Relaxed point defects in Zr3SnO8 (P-43m)

Each is one defect in a periodic cell, named by the atoms that it adds and removes. Nearby atoms may have rearranged, and its site needn't be the most stable one. Unless it was free, the lattice is the bulk crystal's, which may come from another functional.

One interstitial Sn atom (O64Sn9Zr24, charge +2), loosely relaxed in r2SCAN:
97
Lattice="10.257 0 0 0 10.257 0 0 0 10.257" pbc="T T T"
Sn 2.54 0 0
Zr 2.571 7.446 0.002
Zr 7.688 7.624 0.001
O 0.93 1.128 1.129
O 9.115 3.927 1.147
O 3.987 4.021 1.119
O 1.141 6.231 1.122
O 6.27 6.322 1.15
O 4.183 9.108 1.127
O 6.236 1.242 1.241
O 9.138 9.004 1.246
O 8.708 1.401 1.399
O 6.666 8.847 1.408
O 1.463 3.673 1.493
O 6.577 3.719 1.452
O 8.807 6.53 1.455
O 3.665 6.574 1.499
O 3.521 1.566 1.57
O 1.6 8.69 1.564
Zr 10.236 2.548 2.546
Zr 5.109 2.573 2.571
Zr 2.563 5.124 2.602
Zr 7.691 5.125 2.589
Zr 0.016 7.678 2.576
Zr 5.147 7.701 2.551
Zr 7.689 10.252 2.63
Zr 2.563 -0.001 2.81
O 8.759 3.642 3.641
O 6.625 6.605 3.648
O 1.462 1.497 3.673
O 6.576 1.452 3.718
O 3.64 3.659 3.659
O 1.485 6.593 3.66
O 3.664 8.757 3.674
O 8.805 8.798 3.721
O 9.115 1.149 3.926
O 6.268 9.101 3.933
O 3.986 1.121 4.024
O 1.121 3.98 3.977
O 6.258 3.982 3.982
O 4.003 6.274 3.983
O 9.125 6.269 3.984
O 1.139 9.133 4.024
Sn 5.202 -0.001 5.127
Sn 10.182 0 5.127
Zr 2.563 2.604 5.127
Zr 7.691 2.591 5.124
Sn 0.004 5.129 5.128
Sn 5.128 5.127 5.127
Zr 2.563 7.654 5.129
Zr 7.693 7.664 5.128
O 1.141 1.124 6.227
O 3.986 9.136 6.228
O 6.269 1.153 6.321
O 4.003 3.983 6.272
O 9.125 3.985 6.267
O 1.123 6.278 6.274
O 6.257 6.274 6.27
O 9.115 9.106 6.325
O 8.807 1.456 6.529
O 6.577 8.802 6.535
O 3.665 1.499 6.578
O 1.485 3.666 6.591
O 6.625 3.651 6.604
O 3.64 6.598 6.596
O 8.76 6.61 6.609
O 1.463 8.762 6.58
Zr 2.564 0.002 7.449
Zr 7.689 0.002 7.622
Zr 0.015 2.578 7.675
Zr 5.147 2.554 7.701
Zr 2.563 5.132 7.652
Zr 7.692 5.131 7.663
Zr 5.11 7.683 7.681
Zr 10.237 7.708 7.705
O 1.6 1.574 8.683
O 3.523 8.688 8.685
O 6.669 1.409 8.844
O 3.666 3.681 8.756
O 8.807 3.725 8.797
O 6.579 6.538 8.798
O 1.465 6.587 8.758
O 8.711 8.854 8.852
O 9.139 1.251 9.004
O 6.24 9.015 9.011
O 4.187 1.144 9.118
O 6.27 3.934 9.101
O 1.142 4.03 9.131
O 3.989 6.232 9.135
O 9.116 6.328 9.105
O 0.932 9.134 9.121
Zr 7.689 2.632 10.25
Zr 2.566 2.808 10.249
Sn 5.43 -0.001 10.254
Sn 9.918 0 10.255
Sn 5.202 5.126 10.256
Sn 10.182 5.129 10.256

One interstitial Sn atom (O64Sn9Zr24, charge +5, atomic moments summing to 0.9 μB), loosely relaxed in r2SCAN:
97
Lattice="10.257 0 0 0 10.257 0 0 0 10.257" pbc="T T T"
Sn 10.164 5.192 0.044
Zr 2.632 7.346 0.009
Zr 2.501 2.866 0.072
Sn 5.216 5.086 0.053
Sn 2.692 10.197 0.077
O 1.139 1.203 0.743
O 9.092 3.933 1.145
O 6.271 6.353 1.143
O 4.21 9.163 1.064
O 3.974 3.967 1.153
O 1.13 6.321 1.151
O 6.271 1.275 1.273
O 9.257 8.996 1.26
O 8.82 1.376 1.365
O 6.554 3.748 1.435
O 8.803 6.519 1.422
O 1.751 8.884 1.384
O 6.719 8.886 1.367
O 3.471 1.42 1.526
O 3.699 6.536 1.537
O 1.413 3.739 1.551
Zr 7.706 0.031 2.634
Zr 5.11 2.561 2.597
Zr 10.202 2.619 2.595
Zr 7.672 5.143 2.568
Zr 5.186 7.689 2.565
Zr 10.251 7.663 2.6
Zr 2.579 5.117 2.668
Zr 2.615 10.244 2.924
O 1.438 1.497 3.609
O 6.629 6.611 3.639
O 6.574 1.446 3.734
O 3.619 3.611 3.67
O 8.762 3.689 3.661
O 1.497 6.599 3.664
O 3.688 8.715 3.711
O 8.793 8.83 3.731
O 9.106 1.186 3.924
O 9.142 6.316 3.937
O 6.263 9.106 3.903
O 1.111 3.972 4.042
O 6.229 3.973 3.952
O 4.013 6.238 4.021
O 1.12 9.108 3.953
O 3.993 1.109 4.08
Zr 7.652 2.589 5.119
Sn 10.201 5.138 5.119
Zr 2.581 7.594 5.149
Zr 7.67 7.684 5.11
Sn 10.16 10.225 5.082
Zr 2.528 2.583 5.158
Sn 5.129 5.084 5.169
Sn 5.217 10.211 5.165
O 1.121 1.079 6.193
O 3.946 3.971 6.291
O 9.078 3.982 6.267
O 1.114 6.212 6.286
O 6.234 6.299 6.277
O 3.979 9.102 6.276
O 9.094 9.098 6.319
O 6.239 1.157 6.352
O 8.76 1.456 6.505
O 1.423 8.706 6.539
O 6.558 8.816 6.509
O 3.626 1.491 6.639
O 1.452 3.609 6.647
O 6.549 3.671 6.579
O 3.622 6.585 6.647
O 8.765 6.587 6.562
Zr 2.526 10.188 7.404
Zr 10.147 2.628 7.63
Zr 10.204 7.651 7.632
Zr 7.697 10.252 7.605
Zr 5.115 2.559 7.692
Zr 2.53 5.102 7.678
Zr 7.649 5.133 7.663
Zr 5.111 7.658 7.693
O 1.684 1.668 8.596
O 3.607 3.592 8.759
O 8.744 3.737 8.787
O 6.572 6.518 8.805
O 1.44 6.658 8.766
O 3.485 8.709 8.818
O 6.616 1.359 8.891
O 8.842 8.887 8.878
O 9.153 1.283 8.968
O 6.295 8.976 8.977
O 6.225 3.901 9.094
O 3.988 6.154 9.148
O 9.103 6.322 9.065
O 1.164 9.532 9.073
O 4.052 0.977 9.241
O 1.106 4.074 9.173
Sn 9.918 0.024 10.232
Zr 7.709 7.618 10.218
Zr 7.692 2.648 10.254
Sn 5.576 10.247 10.252

One interstitial Sn atom (O64Sn9Zr24, charge +3, atomic moments summing to 0.9 μB), loosely relaxed in r2SCAN:
97
Lattice="10.257 0 0 0 10.257 0 0 0 10.257" pbc="T T T"
Sn 2.555 0 0
Zr 2.566 7.421 0
O 0.996 1.083 1.082
O 9.113 3.928 1.148
O 3.992 4.014 1.12
O 1.135 6.239 1.121
O 6.271 6.326 1.149
O 4.122 9.167 1.079
O 6.247 1.251 1.249
O 9.132 9.001 1.25
O 8.742 1.392 1.391
O 6.636 8.86 1.394
O 3.492 1.521 1.524
O 1.454 3.674 1.5
O 6.579 3.721 1.453
O 8.805 6.531 1.454
O 3.672 6.578 1.502
O 1.631 8.733 1.521
Zr 5.112 2.572 2.572
Zr 10.232 2.556 2.555
Zr 2.562 5.126 2.609
Zr 7.691 5.126 2.585
Zr 0.012 7.681 2.573
Zr 5.151 7.696 2.557
Zr 7.69 10.254 2.635
Zr 2.562 -0.001 2.836
O 3.637 3.649 3.648
O 8.769 3.647 3.645
O 1.487 6.605 3.649
O 6.613 6.605 3.648
O 1.454 1.502 3.674
O 6.579 1.454 3.72
O 3.671 8.753 3.673
O 8.803 8.8 3.721
O 9.113 1.151 3.926
O 6.27 9.102 3.929
O 3.991 1.122 4.016
O 1.126 3.988 3.986
O 6.255 3.976 3.975
O 3.998 6.267 3.989
O 9.128 6.277 3.976
O 1.133 9.133 4.015
Sn 5.205 -0.001 5.126
Sn 10.178 0 5.127
Zr 2.563 2.61 5.127
Zr 7.691 2.587 5.125
Sn 5.137 5.127 5.127
Sn 10.248 5.128 5.127
Zr 2.563 7.646 5.127
Zr 7.692 7.668 5.127
O 1.134 1.124 6.237
O 3.991 9.134 6.237
O 6.27 1.153 6.324
O 3.997 3.99 6.265
O 9.127 3.977 6.275
O 1.127 6.269 6.267
O 6.254 6.28 6.277
O 9.112 9.105 6.325
O 8.804 1.456 6.53
O 6.579 8.802 6.532
O 3.671 1.503 6.58
O 1.487 3.653 6.603
O 6.612 3.651 6.603
O 3.637 6.608 6.606
O 8.769 6.608 6.606
O 1.454 8.755 6.58
Zr 2.562 0 7.421
Zr 7.69 0.001 7.617
Zr 2.562 5.13 7.645
Zr 0.012 2.576 7.679
Zr 5.15 2.559 7.695
Zr 7.691 5.129 7.666
Zr 5.113 7.684 7.681
Zr 10.232 7.699 7.697
O 1.629 1.527 8.728
O 3.494 8.732 8.729
O 3.672 3.677 8.752
O 8.804 3.724 8.798
O 6.58 6.536 8.797
O 1.456 6.584 8.752
O 6.635 1.396 8.858
O 8.745 8.863 8.861
O 9.131 1.254 9.001
O 6.25 9.006 9.003
O 6.271 3.931 9.102
O 1.135 4.02 9.131
O 3.993 6.24 9.133
O 9.113 6.328 9.103
O 4.123 1.089 9.171
O 0.998 9.177 9.168
Sn 5.467 -0.001 10.254
Sn 9.904 0 10.254
Zr 7.691 2.637 10.252
Zr 2.562 2.835 10.252
Sn 5.204 5.127 10.256
Sn 10.178 5.129 10.255
Zr 7.69 7.619 10.256

One interstitial Sn atom (O64Sn9Zr24, charge +1, atomic moments summing to 0.8 μB), loosely relaxed in r2SCAN:
97
Lattice="10.257 0 0 0 10.257 0 0 0 10.257" pbc="T T T"
Zr 7.689 2.636 0.002
Zr 2.573 2.772 0.025
Sn 2.535 10.254 0.004
O 0.876 1.164 1.144
O 9.12 3.94 1.147
O 3.995 4.05 1.15
O 1.131 6.243 1.129
O 6.264 6.33 1.139
O 4.185 9.122 1.101
O 9.133 9.012 1.241
O 6.228 1.253 1.252
O 8.682 1.415 1.415
O 6.667 8.861 1.395
O 1.461 3.688 1.499
O 6.589 3.732 1.462
O 8.797 6.543 1.456
O 3.661 6.596 1.477
O 1.59 8.699 1.536
O 3.557 1.655 1.64
Zr 5.14 7.713 2.542
Zr 7.688 0.004 2.637
Zr 5.123 2.599 2.598
Zr 10.231 2.558 2.558
Zr 2.568 5.136 2.586
Zr 7.694 5.138 2.592
Zr 0.027 7.685 2.568
Zr 2.571 0.029 2.747
O 8.75 3.648 3.647
O 6.638 6.631 3.623
O 1.458 1.499 3.685
O 6.59 1.465 3.729
O 3.646 3.704 3.704
O 1.497 6.594 3.659
O 3.662 8.779 3.65
O 8.796 8.795 3.708
O 9.121 1.145 3.941
O 6.262 9.117 3.927
O 3.996 1.156 4.043
O 1.117 3.976 3.976
O 6.265 4.008 4.005
O 4.024 6.304 3.952
O 9.137 6.271 3.981
O 1.13 9.12 4
Zr 2.569 2.579 5.138
Zr 7.693 2.591 5.137
Sn 0.009 5.128 5.127
Sn 5.084 5.127 5.126
Zr 2.569 7.677 5.116
Zr 7.694 7.665 5.115
Sn 5.181 10.256 5.126
Sn 10.215 10.256 5.126
O 6.263 6.25 6.247
O 3.995 9.101 6.211
O 1.129 1.135 6.253
O 6.261 1.139 6.325
O 4.023 3.951 6.3
O 9.136 3.985 6.27
O 1.117 6.281 6.276
O 9.121 9.11 6.311
O 8.796 1.461 6.543
O 3.645 6.551 6.549
O 6.589 8.791 6.523
O 3.66 1.476 6.605
O 6.637 3.625 6.629
O 1.495 3.663 6.591
O 8.749 6.607 6.604
O 1.459 8.758 6.569
Zr 2.57 10.226 7.511
Zr 7.687 10.252 7.614
Zr 5.14 2.542 7.71
Zr 0.026 2.571 7.684
Zr 2.568 5.119 7.667
Zr 7.694 5.118 7.66
Zr 5.123 7.657 7.654
Zr 10.23 7.698 7.693
O 3.557 8.599 8.613
O 1.588 1.559 8.715
O 3.661 3.659 8.775
O 8.798 3.714 8.797
O 6.589 6.525 8.79
O 1.46 6.569 8.752
O 8.682 8.842 8.837
O 6.667 1.396 8.856
O 9.131 1.245 9.01
O 6.227 9.004 9
O 6.264 3.927 9.113
O 1.133 4.014 9.123
O 3.996 6.203 9.102
O 9.12 6.318 9.105
O 0.876 9.095 9.105
O 4.185 1.136 9.152
Zr 2.575 7.481 10.226
Zr 7.688 7.62 10.249
Sn 5.457 0 10.254
Sn 9.921 0.001 10.254
Sn 5.193 5.127 10.255
Sn 10.202 5.128 10.254

O in place of one Zr atom (O65Sn8Zr23, charge +2, atomic moments summing to 1.7 μB), loosely relaxed in r2SCAN:
96
Lattice="10.257 0 0 0 10.257 0 0 0 10.257" pbc="T T T"
Zr 2.544 2.483 0.001
Sn 5.204 0.083 0.112
Sn 5.085 5.055 0.072
O 8.778 4.226 0.895
O 1.391 0.985 1.036
O 6.58 1.124 1.118
O 3.833 3.963 1.134
O 6.281 6.264 1.104
O 3.964 9.056 1.058
O 1.165 6.097 1.196
O 1.407 8.629 1.329
O 9.078 9.343 1.262
O 6.451 3.695 1.438
O 8.781 6.754 1.403
O 3.878 1.376 1.468
O 1.421 3.592 1.544
O 3.666 6.576 1.504
O 6.539 8.777 1.48
O 8.944 1.756 1.79
Zr 2.558 10.043 2.333
Zr 7.68 5.19 2.433
Zr 5.161 2.59 2.545
O 9.694 2.503 2.623
Zr 2.541 5.134 2.643
Zr 5.113 7.66 2.565
Zr 10.231 7.682 2.564
Zr 7.677 10.174 2.694
O 8.938 3.331 3.367
O 6.563 6.585 3.624
O 6.421 1.418 3.69
O 3.875 3.725 3.716
O 1.471 6.725 3.667
O 8.741 8.568 3.686
O 3.68 8.808 3.659
O 1.016 9.347 3.716
O 9.11 6.015 3.84
O 2.615 1.164 3.964
O 4.071 1.238 4.024
O 6.571 3.995 4.009
O 6.288 9.075 3.983
O 1.391 4.099 4.143
O 3.964 6.278 4.058
O 8.757 0.84 4.282
Sn 5.195 5.027 5.027
Zr 7.64 7.626 5.146
Zr 7.652 2.418 5.208
Sn 0.032 5.131 5.165
Zr 2.598 7.678 5.163
Sn 5.16 10.177 5.151
Sn 10.254 10.172 5.209
Zr 2.558 2.783 5.332
O 0.979 1.44 6.016
O 9.057 3.85 6.036
O 6.2 6.247 6.245
O 6.236 1.125 6.286
O 3.966 4.065 6.308
O 1.102 6.389 6.269
O 9.065 9.035 6.331
O 3.952 9.123 6.275
O 1.391 8.961 6.444
O 8.778 6.507 6.516
O 6.533 3.629 6.615
O 6.551 8.78 6.585
O 3.604 1.495 6.657
O 1.391 3.81 6.746
O 3.575 6.665 6.679
O 8.716 1.429 6.814
Zr 7.627 5.141 7.643
Zr 5.097 2.549 7.719
Zr 10.22 2.553 7.694
Zr 5.109 7.676 7.703
Zr 10.209 7.696 7.684
Zr 2.603 10.215 7.726
Zr 7.614 10.225 7.742
Zr 2.597 5.161 7.762
O 8.785 3.729 8.626
O 1.435 1.427 8.672
O 6.624 6.643 8.731
O 3.577 8.696 8.724
O 6.55 1.489 8.786
O 3.654 3.619 8.792
O 1.435 6.549 8.813
O 8.772 8.873 8.857
O 9.115 6.352 9.042
O 1.102 9.079 9.023
O 6.275 4.013 9.122
O 4.012 6.231 9.146
O 6.193 9.127 9.125
O 3.95 1.072 9.16
O 1.165 3.903 9.289
O 9.094 1.292 9.365
Zr 7.67 2.691 10.187
Sn 10.208 5.169 10.198
Zr 2.59 7.608 10.215
Zr 7.636 7.732 10.228
Sn 0.037 10.238 10.234

O in place of one Zr atom (O65Sn8Zr23, charge -2), loosely relaxed in r2SCAN:
96
Lattice="10.257 0 0 0 10.257 0 0 0 10.257" pbc="T T T"
Zr 2.547 7.687 0.046
Sn 10.215 0.102 0.064
Sn 5.078 5.045 0.134
Sn 10.179 5.086 0.171
O 8.557 4.123 0.816
O 6.193 1.253 1.043
O 3.498 4.1 0.993
O 6.303 6.365 1.038
O 1.33 1.068 1.075
O 1.208 6.3 1.097
O 9.193 8.986 1.055
O 8.719 1.277 1.23
O 3.998 9.164 1.156
O 6.621 8.866 1.431
O 6.198 3.872 1.547
O 8.853 6.567 1.478
O 3.615 1.557 1.593
O 3.718 6.648 1.564
O 1.536 8.751 1.597
O 0.96 3.871 1.755
Zr 7.752 0.062 2.527
O 0.022 3.072 2.542
Zr 7.645 5.172 2.457
Zr 2.511 0.06 2.601
Zr 5.131 2.455 2.557
Zr 0.006 7.712 2.569
Zr 5.135 7.8 2.569
Zr 2.638 5.17 2.669
O 9.419 3.982 3.271
O 6.629 1.545 3.541
O 8.741 8.772 3.546
O 4.1 3.889 3.566
O 6.554 6.647 3.565
O 1.413 6.551 3.656
O 3.651 8.87 3.711
O 1.528 1.263 3.9
O 6.271 9.159 3.982
O 8.928 1.1 4.055
O 4.057 1.257 4.084
O 6.794 4.099 4.129
O 9.051 6.306 4.05
O 3.969 6.366 4.103
O 1.073 8.973 4.085
O 1.727 4.113 4.291
Sn 0.099 5.074 4.944
Sn 5.199 5.031 4.997
Sn 0.026 0.09 5.052
Zr 7.714 7.687 5.085
Zr 2.545 2.464 5.244
Zr 7.701 2.454 5.158
Zr 2.535 7.663 5.176
Sn 5.07 10.192 5.162
O 9.189 3.884 6.043
O 6.315 1.132 6.145
O 4.063 3.917 6.22
O 6.233 6.237 6.197
O 9.137 9.1 6.165
O 1.139 1.11 6.349
O 1.089 6.224 6.256
O 3.963 9.033 6.299
O 8.807 1.421 6.616
O 8.737 6.6 6.632
O 6.571 8.756 6.581
O 3.688 1.36 6.705
O 6.628 3.602 6.66
O 3.599 6.569 6.694
O 1.494 8.732 6.703
O 1.525 3.582 6.771
Zr 7.685 5.13 7.648
Zr 7.716 10.188 7.618
Zr 10.246 2.544 7.683
Zr 5.116 2.588 7.692
Zr 2.557 5.118 7.742
Zr 0 7.632 7.696
Zr 5.122 7.61 7.695
Zr 2.521 10.193 7.778
O 8.714 3.586 8.593
O 6.543 1.359 8.688
O 3.605 3.59 8.72
O 6.649 6.567 8.704
O 8.762 8.74 8.693
O 1.42 1.431 8.778
O 1.515 6.602 8.765
O 3.68 8.759 8.812
O 9.092 1.12 9.037
O 9.164 6.232 9.133
O 6.29 9.032 9.099
O 3.91 1.133 9.248
O 6.181 3.916 9.16
O 4.022 6.233 9.192
O 1.114 9.102 9.229
O 1.071 3.915 9.297
Zr 7.698 2.48 10.143
Zr 2.522 2.471 10.246
Zr 7.727 7.669 10.221
Sn 5.173 10.203 10.214

O in place of one Zr atom (O65Sn8Zr23, charge -4), loosely relaxed in r2SCAN:
96
Lattice="10.257 0 0 0 10.257 0 0 0 10.257" pbc="T T T"
Sn 10.201 0.066 0.014
Sn 5.272 10.235 0.004
Zr 2.543 2.531 0.12
Zr 7.575 2.684 0.115
Sn 10.25 4.987 0.125
Sn 5.032 5.176 0.056
O 8.524 1.026 0.745
O 1.051 6.387 1.041
O 9.297 8.864 1.012
O 1.307 1.018 1.055
O 8.886 4.012 1.138
O 6.227 6.347 1.109
O 4.051 9.124 1.109
O 6.11 1.263 1.245
O 4.018 3.95 1.216
O 1.461 3.856 1.262
O 6.646 8.879 1.327
O 3.639 6.566 1.415
O 8.724 6.551 1.538
O 1.587 8.747 1.539
O 3.593 1.541 1.624
O 6.534 3.725 1.591
Zr 2.535 0.027 2.545
Zr 7.714 0.097 2.525
Zr 0.01 7.688 2.521
Zr 5.133 7.725 2.523
Zr 2.522 5.033 2.56
Zr 7.704 5.107 2.62
Zr 5.118 2.58 2.667
O 9.349 1.27 2.853
O 1.558 6.556 3.554
O 6.663 6.682 3.613
O 3.628 8.792 3.631
O 8.732 8.852 3.556
O 6.713 1.571 3.666
O 3.658 3.677 3.707
O 8.73 3.938 3.937
O 4.058 6.325 3.938
O 6.228 9.177 3.867
O 1.594 1.148 3.971
O 9.232 6.444 4.046
O 1.06 8.903 4.002
O 4.13 1.206 4.064
O 1.32 4.012 4.058
O 6.185 4.027 4.067
O 9.091 1.192 4.307
Sn 10.232 5.04 5.04
Zr 2.554 2.543 5.121
Zr 2.547 7.647 5.067
Zr 7.759 7.747 5.075
Sn 0.201 10.238 5.148
Zr 7.667 2.685 5.175
Sn 5.054 5.183 5.197
Sn 5.175 10.217 5.176
O 1.092 6.258 6.198
O 9.15 9.165 6.211
O 6.205 1.191 6.323
O 4.03 3.956 6.346
O 6.281 6.302 6.258
O 3.983 9.082 6.253
O 9.198 4.09 6.448
O 1.092 1.145 6.451
O 3.654 6.551 6.535
O 6.595 8.838 6.479
O 8.671 1.605 6.574
O 1.531 3.613 6.59
O 8.732 6.669 6.642
O 1.484 8.813 6.579
O 3.622 1.474 6.689
O 6.619 3.691 6.706
Zr 7.751 0.04 7.647
Zr 10.255 2.572 7.702
Zr 2.517 5.094 7.69
Zr 0.007 7.686 7.676
Zr 5.144 7.7 7.668
Zr 2.547 0.038 7.775
Zr 5.111 2.559 7.762
Zr 7.743 5.137 7.752
O 9.423 0.872 8.644
O 1.54 6.667 8.69
O 8.717 8.682 8.702
O 3.641 8.77 8.748
O 6.654 1.463 8.835
O 1.581 1.579 8.821
O 8.702 3.529 8.848
O 6.635 6.621 8.754
O 3.598 3.669 8.85
O 1.021 4.077 8.963
O 6.252 9.117 8.978
O 4.013 6.29 9.051
O 1.13 9.134 9.149
O 4.051 1.133 9.199
O 6.191 4.014 9.194
O 9.167 6.185 9.16
Zr 2.53 7.723 10.238
Zr 7.762 7.645 10.255

O in place of one Zr atom (O65Sn8Zr23, charge -6), loosely relaxed in r2SCAN:
96
Lattice="10.257 0 0 0 10.257 0 0 0 10.257" pbc="T T T"
Zr 7.657 2.572 0.019
Sn 0.049 0.152 0.064
Zr 2.687 2.4 0.068
Sn 0.118 5.053 0.1
Sn 4.986 5.116 0.068
Sn 5.072 10.156 0.102
O 4.34 3.436 0.885
O 8.874 4.059 0.85
O 1.089 6.552 0.936
O 1.676 3.917 1.022
O 4.188 8.617 0.987
O 6.308 1.13 1.056
O 6.267 6.21 1.123
O 9.246 9.065 1.074
O 1.364 1.129 1.154
O 8.847 1.328 1.189
O 3.784 1.054 1.467
O 3.659 6.179 1.457
O 8.647 6.761 1.541
O 1.602 8.81 1.558
O 6.649 8.771 1.555
O 6.745 3.521 1.755
Zr 7.85 0.044 2.396
Zr 5.124 2.429 2.546
Zr 7.991 5.06 2.458
Zr 2.231 5.058 2.629
Zr 5.134 7.488 2.581
Zr 0.003 7.598 2.586
Zr 2.409 0.024 2.724
O 10.227 5.263 2.666
O 3.506 3.513 3.317
O 6.47 1.065 3.639
O 1.653 6.765 3.587
O 3.637 8.778 3.58
O 8.691 8.891 3.592
O 6.648 6.207 3.706
O 1.407 1.32 3.921
O 3.946 1.128 4.041
O 8.903 1.199 3.957
O 4.037 6.233 4.045
O 8.494 3.982 4.123
O 6.097 8.647 4.14
O 1.044 9.065 4.066
O 5.894 3.438 4.206
O 1.436 4.071 4.294
O 9.246 6.709 4.306
Sn 10.14 5.068 4.944
Sn 10.181 0.142 5.023
Zr 7.552 2.41 5.041
Sn 5.167 10.156 5.017
Zr 2.611 2.568 5.069
Sn 5.306 5.109 5.079
Zr 2.567 7.681 5.167
Zr 7.71 7.722 5.181
O 6.173 1.118 6.246
O 4.024 4.043 6.19
O 1.112 6.204 6.161
O 3.952 9.16 6.222
O 9.099 9.181 6.21
O 6.263 6.315 6.308
O 1.006 1.012 6.447
O 8.697 1.549 6.533
O 9.326 4.169 6.516
O 1.61 3.463 6.649
O 6.647 3.693 6.627
O 3.641 6.653 6.638
O 3.601 1.519 6.663
O 1.502 8.718 6.674
O 6.588 8.834 6.668
O 8.693 6.692 6.771
Zr 2.495 5.085 7.59
Zr 2.529 0.026 7.681
Zr 7.717 0.038 7.693
Zr 5.114 2.597 7.685
Zr 10.252 2.599 7.665
Zr 0.001 7.666 7.697
Zr 5.127 7.692 7.704
Zr 7.757 5.101 7.771
O 6.644 1.54 8.694
O 8.66 3.504 8.72
O 3.591 3.659 8.726
O 1.535 6.658 8.662
O 8.762 8.746 8.729
O 3.655 8.822 8.736
O 1.53 1.523 8.843
O 0.953 4.136 8.832
O 6.611 6.655 8.782
O 9.219 1.049 8.93
O 4.07 1.105 9.115
O 3.988 6.294 9.101
O 6.233 4.05 9.18
O 9.151 6.227 9.229
O 1.151 9.15 9.196
O 6.305 9.168 9.17
Zr 2.542 7.7 10.229
Zr 7.707 7.7 10.231

O in place of one Zr atom (O65Sn8Zr23, charge +1, atomic moments summing to 0.8 μB), loosely relaxed in r2SCAN:
96
Lattice="10.257 0 0 0 10.257 0 0 0 10.257" pbc="T T T"
Sn 0.101 0.029 0.004
Zr 2.594 2.482 0.03
Sn 5.039 5.115 0.043
Sn 5.161 0.046 0.073
O 8.817 4.115 1.023
O 1.414 1.018 1.112
O 6.541 1.105 1.083
O 3.878 3.94 1.123
O 1.142 6.18 1.103
O 6.269 6.248 1.099
O 3.984 9.052 1.082
O 9.054 9.292 1.133
O 3.871 1.39 1.447
O 1.384 3.651 1.398
O 3.655 6.534 1.434
O 1.444 8.714 1.422
O 6.538 8.744 1.446
O 6.49 3.653 1.499
O 8.753 6.709 1.454
O 9.017 1.554 1.939
Zr 7.651 5.187 2.491
Zr 0.022 7.644 2.536
Zr 5.068 7.634 2.527
Zr 5.204 2.512 2.636
Zr 2.559 5.027 2.595
Zr 7.575 10.081 2.589
Zr 2.605 10.219 2.558
O 9.63 2.007 2.976
O 6.748 1.493 3.641
O 3.734 3.562 3.633
O 1.44 6.507 3.609
O 6.574 6.647 3.616
O 3.62 8.689 3.617
O 8.769 8.749 3.618
O 8.79 3.732 3.723
O 1.601 1.132 3.927
O 1.099 8.919 3.927
O 4.11 1.084 3.957
O 6.324 4.013 4.044
O 3.956 6.188 3.959
O 9.07 6.216 3.974
O 6.244 9.13 3.956
O 9.17 1.229 4.112
O 1.37 3.965 4.056
Sn 0.054 5.053 5.02
Zr 2.565 2.53 5.11
Zr 2.548 7.609 5.086
Zr 7.692 7.714 5.111
Sn 5.119 5.129 5.158
Sn 0.255 10.188 5.156
Sn 5.142 10.218 5.198
Zr 7.627 2.636 5.271
O 6.254 1.22 6.233
O 9.047 4.072 6.206
O 1.094 6.268 6.22
O 6.264 6.328 6.232
O 3.95 9.069 6.246
O 9.087 9.234 6.184
O 3.956 3.964 6.255
O 1.081 1.171 6.425
O 1.454 8.818 6.519
O 3.647 1.431 6.606
O 1.433 3.652 6.631
O 3.644 6.567 6.574
O 8.741 6.719 6.619
O 6.559 8.869 6.566
O 8.723 1.57 6.735
O 6.542 3.735 6.658
Zr 7.674 0.03 7.693
Zr 0.021 2.574 7.743
Zr 5.074 2.574 7.688
Zr 2.548 5.111 7.683
Zr 7.698 5.229 7.668
Zr 0.007 7.709 7.667
Zr 5.094 7.703 7.677
Zr 2.564 10.249 7.713
O 6.577 1.54 8.725
O 8.794 3.753 8.719
O 1.484 6.619 8.71
O 6.617 6.685 8.733
O 3.608 8.734 8.731
O 8.785 8.851 8.738
O 1.451 1.457 8.83
O 3.646 3.63 8.771
O 3.981 1.1 9.118
O 3.992 6.251 9.078
O 9.13 6.336 9.108
O 1.125 9.105 9.066
O 6.249 9.172 9.104
O 1.17 3.985 9.167
O 6.267 4.041 9.154
O 9.092 1.286 9.381
Zr 7.599 2.727 10.175
Zr 2.559 7.648 10.222
Zr 7.693 7.739 10.186
Sn 10.179 5.078 10.253
